Relaxed surfaces of CdTeAlSb (Pmn21)

Miller indices refer to the conventional cell with roughly a = 4.5 Å, b = 8.9 Å, c = 6.3 Å. A slab's termination, or an adsorbate's site, needn't be the most stable one. Unless it was free, the lattice is the bulk crystal's, which may come from another functional.

A (010) slab (4 Al, 4 Cd, 4 Sb and 4 Te atoms), relaxed in r2SCAN+rVV10:
16
Lattice="4.4284 0 0 0 6.3548 0 0 0 29.9974" pbc="T T F"
Te 0 1.328 7.019
Cd 2.214 2.847 7.816
Al 0 0.133 9.375
Sb 2.214 4.993 9.532
Sb 0 1.79 11.481
Al 2.214 3.293 11.586
Cd 0 0.045 13.627
Te 2.214 4.636 13.865
Te 0 1.459 16.132
Cd 2.214 3.222 16.37
Al 0 0.115 18.412
Sb 2.214 4.968 18.517
Sb 0 1.816 20.465
Al 2.214 3.31 20.623
Cd 0 6.024 22.182
Te 2.214 4.506 22.978
